Relaxed surfaces of PtS2 (P-3m1)

Miller indices refer to the conventional cell with roughly a = 3.5 Å, c = 5.0 Å. A slab's termination, or an adsorbate's site, needn't be the most stable one. Unless it was free, the lattice is the bulk crystal's, which may come from another functional.

A (0001) slab (3 Pt and 6 S atoms), relaxed in r2SCAN+D3(BJ):
9
Lattice="3.5516 0 0 -1.7758 3.0758 0 0 0 26.8417" pbc="T T F"
S 1.776 1.025 7.058
Pt 0 0 8.295
S 0 2.051 9.513
S 1.776 1.025 12.197
Pt 0 0 13.421
S 0 2.051 14.645
S 1.776 1.025 17.329
Pt 0 0 18.547
S 0 2.051 19.783
